Relaxed point defects in Bi2Te6Sr9 (P21/c)

Each is one defect in a periodic cell, named by the atoms that it adds and removes. Nearby atoms may have rearranged, and its site needn't be the most stable one. Unless it was free, the lattice is the bulk crystal's, which may come from another functional.

One Te vacancy (Bi16Sr72Te47, charge +2), relaxed in r2SCAN+rVV10:
135
Lattice="5.4863 0 9.049 10.924 0 -9.0421 0 35.3533 0" pbc="T T T"
Sr 9.561 10.823 -6.998
Te 9.568 21.657 -6.972
Te 9.54 31.362 -7.013
Te 10.87 3.903 -6.691
Sr 9.691 6.881 -6.741
Te 10.979 13.656 -6.554
Sr 10.912 24.559 -6.601
Sr 10.916 28.467 -6.562
Sr 12.304 0.878 -6.17
Sr 12.31 16.74 -6.159
Bi 6.8 6.12 -5.471
Sr 6.842 22.746 -5.384
Te 6.822 11.66 -5.339
Sr 6.846 30.278 -5.299
Sr 8.122 2.984 -4.977
Sr 8.196 14.734 -4.93
Bi 8.654 26.502 -4.797
Te 9.552 0.011 -4.536
Te 9.578 17.679 -4.515
Bi 10.504 8.873 -4.193
Sr 10.958 20.691 -4.095
Sr 10.985 32.266 -4.1
Sr 12.172 4.896 -3.913
Sr 12.312 12.708 -3.656
Te 12.331 23.706 -3.686
Bi 12.352 29.226 -3.691
Te 5.439 2.027 -3.303
Te 13.6 2.03 -3.265
Te 5.459 15.654 -3.293
Te 13.669 15.668 -3.293
Sr 5.769 26.479 -3.199
Sr 13.97 26.476 -3.194
Sr 6.834 18.685 -2.873
Sr 6.826 34.331 -2.88
Sr 8.177 6.885 -2.506
Te 8.169 21.685 -2.489
Sr 8.209 10.836 -2.416
Te 8.215 31.398 -2.449
Sr 9.568 28.48 -2.074
Te 9.615 4.039 -2.04
Te 9.584 13.701 -2.049
Sr 9.548 24.565 -2.046
Sr 2.755 0.907 -1.654
Sr 10.904 0.924 -1.645
Sr 2.745 16.734 -1.644
Sr 10.953 16.741 -1.633
Sr 3.761 8.819 -1.312
Sr 12.003 8.859 -1.295
Te 4.127 19.691 -1.232
Te 12.333 19.699 -1.225
Te 4.136 33.324 -1.217
Te 12.326 33.344 -1.217
Sr 5.516 30.241 -0.853
Sr 13.712 30.251 -0.851
Te 5.401 6.032 -0.841
Bi 5.42 11.512 -0.804
Bi 13.634 11.553 -0.817
Sr 5.461 22.722 -0.782
Sr 13.667 22.731 -0.776
Sr 15.092 2.734 -0.439
Sr 6.773 2.952 -0.419
Sr 6.813 14.677 -0.41
Sr 15.023 14.692 -0.408
Bi 7.3 26.591 -0.276
Bi 15.494 26.585 -0.271
Te 8.189 0.019 0.002
Te 0.014 17.682 0.004
Te 8.217 17.676 0.008
Te 0.025 35.258 -0.004
Bi 0.77 8.594 0.223
Bi 9.122 8.656 0.266
Sr 1.417 20.75 0.421
Sr 9.621 20.751 0.425
Sr 1.428 32.272 0.426
Sr 9.599 32.339 0.428
Sr 2.691 5.033 0.837
Sr 2.789 12.78 0.795
Sr 10.985 12.761 0.815
Bi 2.772 23.815 0.825
Bi 10.979 23.823 0.829
Te 2.792 29.301 0.84
Te 10.985 29.349 0.839
Sr 10.669 5.031 0.93
Te 4.053 2.028 1.224
Te 12.274 2.109 1.162
Te 4.111 15.7 1.243
Te 12.316 15.693 1.251
Sr 4.424 26.527 1.327
Sr 12.609 26.554 1.33
Sr 5.481 18.706 1.647
Sr 5.466 34.334 1.646
Sr 13.654 34.327 1.648
Sr 13.684 18.703 1.652
Sr 6.884 10.831 2.05
Te 6.821 31.364 2.034
Sr 6.775 6.883 2.096
Te 6.849 21.662 2.073
Sr 8.197 24.562 2.448
Te 8.098 3.962 2.507
Te 8.261 13.674 2.502
Sr 8.206 28.476 2.48
Sr 9.562 0.939 2.88
Sr 9.594 16.741 2.889
Sr 2.414 8.923 3.159
Sr 10.688 8.909 3.157
Te 2.763 19.697 3.306
Te 10.969 19.698 3.31
Te 2.78 33.311 3.29
Te 10.972 33.356 3.294
Te 4.085 11.647 3.68
Sr 4.12 22.742 3.661
Bi 3.955 6.14 3.798
Sr 4.143 30.24 3.751
Sr 5.377 2.977 4.121
Sr 5.474 14.733 4.11
Bi 5.938 26.505 4.252
Te 6.831 0.003 4.529
Te 6.856 17.68 4.529
Bi 7.821 8.898 4.765
Sr 8.24 20.691 4.95
Sr 8.269 32.268 4.947
Sr 9.597 5.004 5.301
Sr 9.59 12.672 5.396
Te 9.612 23.708 5.363
Bi 9.637 29.229 5.355
Sr 4.115 18.693 6.173
Sr 4.106 34.286 6.15
Sr 5.749 6.887 6.407
Sr 5.478 10.823 6.587
Te 5.45 21.686 6.558
Te 5.505 31.371 6.599
Te 6.845 3.962 7.016
Te 6.857 13.688 6.985
Sr 6.827 24.562 7.002
Sr 6.857 28.461 6.973

One Te vacancy (Bi16Sr72Te47, charge +1, atomic moments summing to 0.2 μB), relaxed in r2SCAN+rVV10:
135
Lattice="5.4863 0 9.049 10.924 0 -9.0421 0 35.3533 0" pbc="T T T"
Sr 9.574 10.809 -6.993
Te 9.569 21.659 -6.97
Te 9.535 31.351 -7.013
Sr 9.608 6.869 -6.88
Te 10.896 3.935 -6.624
Te 10.971 13.67 -6.551
Sr 10.917 24.557 -6.597
Sr 10.916 28.473 -6.567
Sr 12.298 0.925 -6.163
Sr 12.307 16.723 -6.16
Bi 6.781 6.118 -5.415
Sr 6.847 22.745 -5.383
Te 6.812 11.657 -5.341
Sr 6.838 30.296 -5.3
Sr 8.128 3.008 -4.959
Sr 8.187 14.715 -4.934
Bi 8.659 26.491 -4.796
Te 9.574 17.688 -4.516
Te 9.552 35.345 -4.532
Bi 10.491 8.845 -4.219
Sr 10.959 20.682 -4.094
Sr 10.981 32.281 -4.101
Sr 12.238 4.997 -3.787
Sr 12.304 12.665 -3.651
Te 12.336 23.707 -3.684
Bi 12.349 29.214 -3.692
Te 5.426 2.009 -3.301
Te 13.619 2.025 -3.275
Te 5.456 15.669 -3.296
Te 13.662 15.669 -3.294
Sr 5.777 26.478 -3.198
Sr 13.979 26.476 -3.194
Sr 6.833 18.677 -2.873
Sr 6.82 34.348 -2.883
Sr 8.19 6.871 -2.493
Te 8.171 21.692 -2.486
Te 8.21 31.387 -2.451
Sr 8.232 10.818 -2.422
Te 9.58 13.718 -2.057
Sr 9.564 28.485 -2.074
Te 9.591 4.003 -2.04
Sr 9.554 24.565 -2.045
Sr 2.737 0.935 -1.654
Sr 10.917 0.944 -1.649
Sr 2.744 16.723 -1.641
Sr 10.952 16.726 -1.633
Sr 12.058 8.723 -1.302
Sr 3.775 8.805 -1.319
Te 4.127 19.705 -1.228
Te 12.334 19.707 -1.225
Te 4.123 33.318 -1.221
Te 12.324 33.328 -1.219
Sr 5.504 30.266 -0.857
Sr 13.705 30.272 -0.856
Te 5.408 6.013 -0.845
Bi 5.428 11.522 -0.815
Bi 13.626 11.513 -0.823
Sr 5.466 22.726 -0.779
Sr 13.673 22.731 -0.773
Sr 15.043 2.875 -0.424
Sr 6.785 2.959 -0.427
Sr 6.806 14.655 -0.413
Sr 15.007 14.652 -0.411
Bi 7.3 26.575 -0.274
Bi 15.501 26.57 -0.27
Te 0.007 17.684 0.002
Te 8.215 17.687 0.007
Te 8.191 35.348 -0.002
Bi 0.836 8.678 0.249
Bi 9.133 8.718 0.263
Sr 1.416 20.741 0.421
Sr 9.623 20.744 0.425
Sr 1.406 32.322 0.424
Sr 9.597 32.35 0.424
Sr 2.697 5.039 0.847
Sr 2.776 12.726 0.791
Sr 10.974 12.695 0.799
Bi 2.778 23.823 0.827
Bi 10.984 23.829 0.832
Te 2.783 29.317 0.839
Te 10.984 29.34 0.837
Sr 10.822 5.054 0.865
Te 4.062 2.01 1.218
Te 12.281 2.051 1.19
Te 4.1 15.694 1.241
Te 12.302 15.682 1.245
Sr 4.422 26.545 1.327
Sr 12.618 26.559 1.331
Sr 5.479 18.688 1.647
Sr 5.461 34.347 1.643
Sr 13.659 34.347 1.645
Sr 13.681 18.683 1.65
Te 6.818 31.35 2.033
Sr 6.813 6.867 2.078
Sr 6.879 10.809 2.05
Te 6.852 21.664 2.075
Sr 8.2 24.56 2.45
Te 8.165 3.96 2.457
Te 8.256 13.678 2.499
Sr 8.205 28.477 2.478
Sr 9.566 0.955 2.875
Sr 9.592 16.724 2.886
Sr 2.425 8.895 3.177
Sr 10.66 8.891 3.179
Te 2.764 19.705 3.305
Te 10.97 19.708 3.308
Te 2.769 33.315 3.291
Te 10.969 33.339 3.29
Bi 4.006 6.127 3.738
Te 4.084 11.652 3.685
Sr 4.126 22.741 3.662
Sr 4.128 30.273 3.748
Sr 5.404 3.008 4.101
Sr 5.467 14.715 4.108
Bi 5.941 26.495 4.251
Te 6.855 17.688 4.529
Te 6.832 35.346 4.522
Bi 7.774 8.86 4.787
Sr 8.264 32.284 4.944
Sr 8.241 20.682 4.951
Sr 9.577 5.018 5.296
Sr 9.589 12.66 5.397
Te 9.618 23.708 5.363
Bi 9.633 29.215 5.354
Sr 4.114 18.677 6.172
Sr 4.102 34.332 6.156
Sr 5.581 6.877 6.502
Sr 5.495 10.817 6.597
Te 5.452 21.69 6.558
Te 5.497 31.375 6.596
Te 6.845 3.977 7.014
Te 6.855 13.709 6.983
Sr 6.834 24.562 7.001
Sr 6.849 28.474 6.974
Te 5.487 35.315 9.044

One Bi vacancy (Bi15Sr72Te48, charge +3), relaxed in r2SCAN+rVV10:
135
Lattice="5.4863 0 9.049 10.924 0 -9.0421 0 35.3533 0" pbc="T T T"
Sr 9.486 6.842 -6.962
Sr 9.599 10.782 -6.954
Te 9.576 21.661 -6.974
Te 9.548 31.366 -7.008
Te 10.93 4.004 -6.577
Sr 10.917 24.565 -6.595
Sr 10.938 28.477 -6.567
Te 11.008 13.62 -6.531
Sr 12.245 0.914 -6.156
Sr 12.33 16.754 -6.158
Te 6.808 11.611 -5.36
Sr 6.854 22.753 -5.383
Bi 6.682 6.187 -5.337
Sr 6.872 30.24 -5.289
Sr 8.075 3 -4.935
Sr 8.216 14.741 -4.944
Bi 8.679 26.523 -4.794
Te 9.531 0.037 -4.515
Te 9.592 17.678 -4.519
Bi 10.565 8.627 -4.233
Sr 10.972 20.704 -4.097
Sr 10.983 32.272 -4.096
Te 12.343 23.715 -3.686
Bi 12.36 29.24 -3.687
Sr 11.974 5.022 -3.637
Sr 12.373 12.783 -3.607
Te 5.375 2.009 -3.297
Te 13.608 2.149 -3.345
Te 5.505 15.73 -3.299
Te 13.704 15.705 -3.275
Sr 5.802 26.455 -3.194
Sr 13.981 26.484 -3.193
Sr 6.861 18.741 -2.875
Sr 6.816 34.31 -2.883
Sr 8.247 10.819 -2.479
Te 8.188 21.716 -2.484
Sr 8.111 6.872 -2.448
Te 8.219 31.395 -2.445
Te 9.605 13.683 -2.066
Sr 9.582 28.487 -2.065
Te 9.459 3.978 -1.972
Sr 9.571 24.583 -2.046
Sr 2.72 0.864 -1.646
Sr 10.907 0.918 -1.64
Sr 2.766 16.79 -1.638
Sr 10.964 16.759 -1.633
Sr 3.745 8.788 -1.465
Sr 12.011 8.816 -1.278
Te 4.147 19.726 -1.232
Te 12.344 19.708 -1.224
Te 4.128 33.316 -1.214
Te 12.325 33.357 -1.212
Te 13.585 5.985 -0.911
Bi 5.399 11.475 -0.913
Te 5.294 5.999 -0.769
Bi 13.717 11.485 -0.813
Sr 13.679 22.747 -0.777
Sr 5.477 22.755 -0.776
Sr 5.534 30.215 -0.846
Sr 13.724 30.248 -0.844
Sr 6.724 2.886 -0.422
Sr 14.954 2.902 -0.42
Sr 6.834 14.693 -0.431
Sr 15.052 14.694 -0.396
Bi 7.309 26.591 -0.268
Bi 15.507 26.591 -0.269
Te 16.389 0.009 -0.003
Te 0.027 17.68 0.009
Te 8.225 17.677 0
Te 8.177 35.347 0.006
Bi 9.124 8.816 0.25
Bi 1.032 8.608 0.393
Sr 1.428 20.767 0.424
Sr 9.63 20.766 0.424
Sr 1.399 32.321 0.43
Sr 9.606 32.317 0.429
Sr 2.533 4.961 0.65
Sr 11.002 12.704 0.783
Sr 2.807 12.783 0.767
Bi 2.779 23.836 0.83
Bi 10.987 23.835 0.835
Te 2.794 29.347 0.841
Te 11.001 29.343 0.846
Sr 10.885 4.991 0.883
Te 12.259 2.028 1.227
Te 4 2.085 1.249
Te 4.134 15.697 1.228
Te 12.326 15.655 1.237
Sr 4.421 26.559 1.329
Sr 12.631 26.558 1.335
Sr 5.492 18.728 1.643
Sr 13.693 18.705 1.649
Sr 5.459 34.273 1.63
Sr 13.666 34.316 1.659
Sr 7.037 6.846 1.851
Sr 6.817 10.845 1.98
Te 6.832 31.343 2.041
Te 6.858 21.673 2.073
Te 8.104 3.919 2.457
Te 8.271 13.647 2.475
Sr 8.202 24.567 2.457
Sr 8.221 28.46 2.483
Sr 9.581 0.875 2.872
Sr 9.61 16.762 2.867
Sr 10.512 8.926 3.24
Sr 2.514 9.008 3.282
Te 2.778 19.704 3.306
Te 10.983 19.707 3.303
Te 10.982 33.312 3.297
Te 2.768 33.358 3.297
Te 4.117 11.737 3.694
Sr 4.134 22.761 3.667
Sr 4.141 30.261 3.754
Sr 5.498 2.696 4.094
Sr 5.508 14.802 4.103
Bi 5.943 26.516 4.252
Te 6.887 17.714 4.527
Te 6.865 35.234 4.531
Bi 7.387 8.583 4.686
Sr 8.256 20.72 4.949
Sr 8.3 32.193 4.955
Sr 9.506 4.969 5.272
Sr 9.652 12.853 5.374
Te 9.625 23.714 5.363
Bi 9.653 29.184 5.366
Sr 4.136 18.729 6.178
Sr 4.078 34.306 6.176
Sr 5.548 10.881 6.592
Te 5.465 21.708 6.563
Te 5.5 31.398 6.601
Sr 5.472 6.879 6.817
Te 6.754 3.954 6.899
Te 6.896 13.737 6.969
Sr 6.842 24.58 6.997
Sr 6.852 28.479 6.983

One Bi vacancy (Bi15Sr72Te48, charge +1), relaxed in r2SCAN+rVV10:
135
Lattice="5.4863 0 9.049 10.924 0 -9.0421 0 35.3533 0" pbc="T T T"
Sr 9.549 6.863 -6.972
Sr 9.626 10.771 -6.974
Te 9.559 21.642 -6.973
Te 9.533 31.369 -7.013
Te 10.961 4.001 -6.579
Sr 10.904 24.55 -6.6
Sr 10.91 28.481 -6.569
Te 10.984 13.648 -6.543
Sr 12.294 0.969 -6.158
Sr 12.307 16.703 -6.163
Te 6.815 11.626 -5.354
Sr 6.837 22.733 -5.385
Bi 6.764 6.161 -5.35
Sr 6.833 30.302 -5.3
Sr 8.142 3.047 -4.94
Sr 8.194 14.693 -4.941
Bi 8.65 26.493 -4.797
Te 9.564 0.025 -4.52
Te 9.57 17.67 -4.52
Bi 10.563 8.778 -4.251
Sr 10.953 20.67 -4.097
Sr 10.979 32.3 -4.099
Sr 12.254 5.079 -3.732
Te 12.328 23.697 -3.687
Bi 12.342 29.227 -3.691
Sr 12.324 12.632 -3.643
Te 5.428 2.035 -3.291
Te 13.65 2.081 -3.303
Te 13.66 15.649 -3.292
Te 5.464 15.674 -3.303
Sr 5.764 26.47 -3.197
Sr 13.965 26.477 -3.196
Sr 6.833 18.677 -2.875
Sr 6.828 34.37 -2.882
Sr 8.204 6.871 -2.473
Sr 8.24 10.79 -2.453
Te 8.167 21.684 -2.488
Te 8.204 31.404 -2.449
Te 9.588 13.68 -2.063
Sr 9.551 28.491 -2.075
Te 9.599 4.008 -2.033
Sr 9.547 24.563 -2.047
Sr 2.739 0.971 -1.64
Sr 10.944 0.972 -1.643
Sr 2.74 16.712 -1.638
Sr 10.945 16.703 -1.638
Sr 3.794 8.795 -1.385
Sr 11.995 8.805 -1.288
Te 4.121 19.689 -1.231
Te 12.326 19.685 -1.228
Te 4.123 33.356 -1.216
Te 12.331 33.357 -1.217
Te 13.632 6.007 -0.868
Bi 5.433 11.512 -0.852
Sr 5.492 30.286 -0.858
Sr 13.696 30.288 -0.855
Te 5.404 6.01 -0.811
Bi 13.665 11.51 -0.797
Sr 5.456 22.716 -0.78
Sr 13.661 22.715 -0.777
Sr 6.81 2.97 -0.43
Sr 15.013 2.974 -0.407
Sr 6.809 14.638 -0.423
Sr 15.015 14.638 -0.405
Bi 7.288 26.575 -0.273
Bi 15.492 26.574 -0.272
Te 0.002 0.017 -0.002
Te 8.208 0.013 0.004
Te 0.003 17.67 0.003
Te 8.207 17.67 0.001
Bi 0.968 8.665 0.294
Bi 9.091 8.743 0.283
Sr 1.41 20.734 0.421
Sr 9.616 20.735 0.424
Sr 1.394 32.361 0.424
Sr 9.602 32.36 0.426
Sr 2.676 5.098 0.82
Sr 2.774 12.663 0.791
Sr 10.978 12.667 0.796
Bi 2.77 23.82 0.827
Bi 10.976 23.82 0.831
Te 2.772 29.349 0.835
Te 10.977 29.347 0.837
Sr 10.901 5.067 0.867
Te 12.286 2.046 1.228
Te 4.066 2.086 1.236
Te 4.096 15.654 1.235
Te 12.298 15.658 1.242
Sr 4.401 26.558 1.326
Sr 12.606 26.557 1.329
Sr 5.467 18.666 1.644
Sr 13.673 18.667 1.648
Sr 5.466 34.368 1.641
Sr 13.672 34.37 1.654
Sr 6.857 10.806 2.029
Te 6.814 31.371 2.033
Sr 6.798 6.861 2.061
Te 6.84 21.641 2.072
Sr 8.185 24.55 2.446
Te 8.157 3.981 2.465
Te 8.253 13.659 2.492
Sr 8.191 28.48 2.477
Sr 9.59 0.967 2.882
Sr 9.585 16.713 2.877
Sr 2.582 8.742 3.23
Sr 10.599 8.889 3.209
Te 2.757 19.687 3.304
Te 10.962 19.691 3.307
Te 2.77 33.359 3.295
Te 10.973 33.35 3.296
Te 4.087 11.62 3.695
Sr 4.117 22.73 3.66
Sr 4.113 30.305 3.746
Sr 5.459 2.952 4.11
Sr 5.465 14.696 4.109
Bi 5.93 26.494 4.249
Te 6.852 0 4.529
Te 6.848 17.671 4.527
Bi 7.652 8.757 4.764
Sr 8.232 20.672 4.949
Sr 8.271 32.281 4.95
Sr 9.567 5.045 5.297
Sr 9.608 12.7 5.388
Te 9.608 23.696 5.358
Bi 9.627 29.216 5.357
Sr 4.108 18.664 6.172
Sr 4.102 34.367 6.17
Sr 5.429 6.871 6.527
Sr 5.519 10.811 6.624
Te 5.444 21.678 6.556
Te 5.487 31.406 6.596
Te 6.843 4.025 6.988
Te 6.868 13.696 6.985
Sr 6.824 24.559 6.998
Sr 6.831 28.49 6.972

One Bi vacancy (Bi15Sr72Te48, charge +2, atomic moments summing to 0.2 μB), relaxed in r2SCAN+rVV10:
135
Lattice="5.4863 0 9.049 10.924 0 -9.0421 0 35.3533 0" pbc="T T T"
Sr 9.492 6.85 -6.969
Sr 9.623 10.777 -6.962
Te 9.587 21.658 -6.971
Te 9.532 31.367 -7.01
Te 10.914 3.993 -6.58
Sr 10.93 24.564 -6.596
Sr 10.926 28.482 -6.565
Te 11.005 13.639 -6.541
Sr 12.25 0.937 -6.158
Sr 12.333 16.731 -6.163
Te 6.817 11.616 -5.357
Sr 6.864 22.754 -5.383
Bi 6.705 6.163 -5.343
Sr 6.848 30.277 -5.292
Sr 8.086 3.015 -4.938
Sr 8.218 14.718 -4.945
Bi 8.672 26.508 -4.795
Te 9.53 0.017 -4.517
Te 9.595 17.678 -4.523
Bi 10.558 8.7 -4.241
Sr 10.981 20.692 -4.098
Sr 10.974 32.28 -4.097
Sr 12.093 5.043 -3.69
Te 12.352 23.711 -3.683
Bi 12.353 29.233 -3.687
Sr 12.358 12.697 -3.63
Te 5.379 2.016 -3.291
Te 13.607 2.099 -3.322
Te 5.5 15.709 -3.305
Te 13.695 15.668 -3.289
Sr 5.791 26.472 -3.194
Sr 13.985 26.488 -3.192
Sr 6.864 18.715 -2.878
Sr 6.805 34.339 -2.881
Sr 8.141 6.861 -2.465
Sr 8.248 10.798 -2.466
Te 8.195 21.705 -2.487
Te 8.207 31.4 -2.444
Te 9.608 13.678 -2.067
Sr 9.569 28.491 -2.069
Te 9.511 3.983 -2.004
Sr 9.574 24.579 -2.044
Sr 2.71 0.918 -1.639
Sr 10.905 0.939 -1.641
Sr 10.97 16.732 -1.641
Sr 2.768 16.754 -1.64
Sr 3.765 8.8 -1.433
Sr 11.983 8.815 -1.276
Te 4.153 19.711 -1.233
Te 12.353 19.7 -1.229
Te 4.111 33.335 -1.214
Te 12.313 33.349 -1.212
Te 13.586 6 -0.894
Bi 5.424 11.497 -0.879
Sr 5.507 30.257 -0.853
Te 5.326 6.005 -0.791
Bi 13.694 11.491 -0.801
Sr 5.486 22.744 -0.776
Sr 13.691 22.737 -0.774
Sr 13.706 30.269 -0.85
Sr 6.746 2.928 -0.426
Sr 14.955 2.933 -0.411
Sr 6.834 14.668 -0.431
Sr 15.045 14.665 -0.403
Bi 7.308 26.585 -0.27
Bi 15.512 26.584 -0.268
Te 8.174 -0.001 0.007
Te 16.381 0.006 0.001
Te 0.029 17.678 0.002
Te 8.233 17.679 -0.002
Bi 0.99 8.622 0.336
Bi 9.089 8.747 0.267
Sr 1.438 20.756 0.422
Sr 9.643 20.758 0.422
Sr 1.387 32.34 0.428
Sr 9.593 32.338 0.431
Sr 2.574 5.041 0.738
Sr 2.803 12.728 0.784
Sr 11.007 12.701 0.791
Bi 2.794 23.831 0.83
Bi 11 23.831 0.833
Te 10.989 29.347 0.845
Te 2.782 29.351 0.84
Sr 10.865 5.033 0.874
Te 12.245 2.034 1.226
Te 4.013 2.087 1.244
Te 4.13 15.679 1.232
Te 12.328 15.667 1.237
Sr 4.422 26.565 1.328
Sr 12.63 26.563 1.332
Sr 5.498 18.701 1.642
Sr 13.701 18.695 1.646
Sr 5.445 34.326 1.636
Sr 13.65 34.343 1.657
Sr 6.893 6.854 1.959
Sr 6.851 10.83 2.003
Te 6.814 31.361 2.036
Te 6.869 21.66 2.073
Te 8.105 3.948 2.465
Te 8.275 13.658 2.481
Sr 8.212 24.565 2.451
Sr 8.206 28.476 2.48
Sr 9.564 0.921 2.88
Sr 9.612 16.745 2.869
Sr 2.539 8.825 3.249
Sr 10.55 8.903 3.221
Te 2.786 19.7 3.303
Te 10.99 19.707 3.302
Te 10.962 33.33 3.299
Te 2.758 33.353 3.295
Te 4.098 11.638 3.691
Sr 4.146 22.754 3.665
Sr 4.123 30.286 3.751
Sr 5.455 2.816 4.105
Sr 5.495 14.739 4.102
Bi 5.946 26.505 4.251
Te 6.88 17.688 4.524
Te 6.836 35.296 4.534
Bi 7.526 8.673 4.729
Sr 8.262 20.697 4.948
Sr 8.273 32.24 4.953
Sr 9.518 5.005 5.286
Sr 9.644 12.786 5.381
Te 9.632 23.709 5.362
Bi 9.639 29.206 5.362
Sr 4.138 18.696 6.171
Sr 4.072 34.335 6.174
Sr 5.539 10.844 6.618
Te 5.475 21.693 6.56
Te 5.487 31.402 6.601
Sr 5.435 6.878 6.669
Te 6.774 3.986 6.946
Te 6.893 13.717 6.976
Sr 6.849 24.573 7.001
Sr 6.844 28.487 6.978

One Sr vacancy (Bi16Sr71Te48, charge -2), relaxed in r2SCAN+rVV10:
135
Lattice="5.4863 0 9.049 10.924 0 -9.0421 0 35.3533 0" pbc="T T T"
Sr 9.649 10.764 -6.996
Te 9.559 21.649 -6.975
Te 9.522 31.341 -7.011
Sr 9.638 6.902 -6.95
Te 10.921 3.942 -6.598
Te 10.955 13.702 -6.552
Sr 10.908 24.542 -6.598
Sr 10.908 28.478 -6.569
Sr 12.314 1.022 -6.162
Sr 12.316 16.655 -6.166
Bi 6.796 6.08 -5.366
Te 6.8 11.694 -5.366
Sr 6.836 22.712 -5.385
Sr 6.815 30.334 -5.302
Sr 8.157 3.073 -4.946
Sr 8.178 14.658 -4.948
Bi 8.651 26.474 -4.795
Te 9.566 17.69 -4.523
Te 9.568 35.325 -4.524
Bi 10.438 8.881 -4.267
Sr 10.952 20.641 -4.099
Sr 10.976 32.322 -4.1
Sr 12.329 5.189 -3.797
Sr 12.309 12.451 -3.727
Te 12.33 23.699 -3.686
Bi 12.34 29.202 -3.692
Te 5.439 2.003 -3.291
Te 13.632 2.012 -3.287
Te 5.443 15.665 -3.306
Te 13.642 15.662 -3.299
Sr 5.768 26.471 -3.194
Sr 13.974 26.471 -3.192
Sr 6.825 18.623 -2.877
Sr 6.825 34.404 -2.881
Sr 8.235 6.906 -2.497
Sr 8.244 10.791 -2.454
Te 8.163 21.685 -2.489
Te 8.199 31.382 -2.453
Te 9.582 13.724 -2.086
Sr 9.548 28.489 -2.075
Te 9.607 3.992 -2.046
Sr 9.548 24.55 -2.046
Sr 10.944 1.02 -1.65
Sr 2.736 1.017 -1.641
Sr 2.738 16.641 -1.632
Sr 10.951 16.656 -1.645
Sr 12.035 8.808 -1.411
Sr 3.742 8.809 -1.224
Te 4.12 19.695 -1.232
Te 12.325 19.702 -1.228
Te 4.118 33.324 -1.222
Te 12.32 33.325 -1.219
Sr 5.476 30.319 -0.863
Sr 13.681 30.32 -0.86
Te 5.443 6.033 -0.841
Te 13.624 6 -0.824
Bi 5.449 11.538 -0.831
Bi 13.614 11.576 -0.805
Sr 5.455 22.69 -0.78
Sr 13.661 22.695 -0.777
Sr 6.808 3.037 -0.423
Sr 15.018 3.032 -0.43
Sr 6.791 14.578 -0.423
Sr 14.996 14.583 -0.423
Bi 7.293 26.554 -0.272
Bi 15.497 26.554 -0.269
Te 0.002 17.694 -0.001
Te 8.209 17.689 -0.001
Te 8.2 35.347 -0.002
Te 16.404 35.344 0.006
Bi 0.844 8.79 0.247
Bi 9.16 8.792 0.295
Sr 1.41 20.703 0.418
Sr 9.613 20.703 0.422
Sr 1.385 32.392 0.42
Sr 9.589 32.392 0.424
Sr 10.918 5.101 0.847
Sr 10.935 12.595 0.775
Bi 2.775 23.825 0.828
Bi 10.979 23.825 0.831
Te 2.764 29.331 0.833
Te 10.97 29.331 0.837
Sr 2.699 5.21 0.909
Sr 2.722 12.457 0.851
Te 4.082 2.014 1.211
Te 12.288 1.996 1.217
Te 4.081 15.651 1.227
Te 12.283 15.681 1.235
Sr 4.409 26.558 1.327
Sr 12.614 26.558 1.331
Sr 5.464 18.608 1.643
Sr 13.674 18.627 1.645
Sr 5.462 34.415 1.648
Sr 13.67 34.401 1.648
Te 6.803 31.345 2.033
Sr 6.84 6.882 2.114
Sr 6.826 10.772 2.086
Te 6.839 21.642 2.071
Te 8.221 3.949 2.446
Sr 8.187 24.537 2.447
Te 8.252 13.683 2.487
Sr 8.188 28.48 2.476
Sr 9.583 1.011 2.885
Sr 9.583 16.663 2.88
Sr 10.716 8.868 3.205
Te 2.757 19.704 3.3
Te 10.962 19.705 3.305
Te 2.759 33.329 3.291
Te 10.965 33.328 3.295
Bi 4.07 6.207 3.686
Te 4.12 11.675 3.701
Sr 4.118 22.709 3.659
Sr 4.096 30.338 3.742
Sr 5.405 3.145 4.099
Sr 5.45 14.624 4.115
Bi 5.932 26.473 4.25
Te 6.851 17.687 4.53
Te 6.847 35.342 4.524
Bi 7.846 8.885 4.816
Sr 8.232 20.641 4.95
Sr 8.252 32.327 4.946
Sr 9.575 5.096 5.306
Sr 9.551 12.549 5.392
Te 9.611 23.7 5.36
Bi 9.62 29.202 5.354
Sr 4.105 18.617 6.167
Sr 4.106 34.416 6.162
Sr 5.494 6.884 6.548
Sr 5.456 10.764 6.572
Te 5.444 21.686 6.557
Te 5.478 31.384 6.593
Te 6.899 3.986 7.038
Te 6.864 13.693 7.016
Sr 6.83 24.55 6.999
Sr 6.828 28.49 6.97
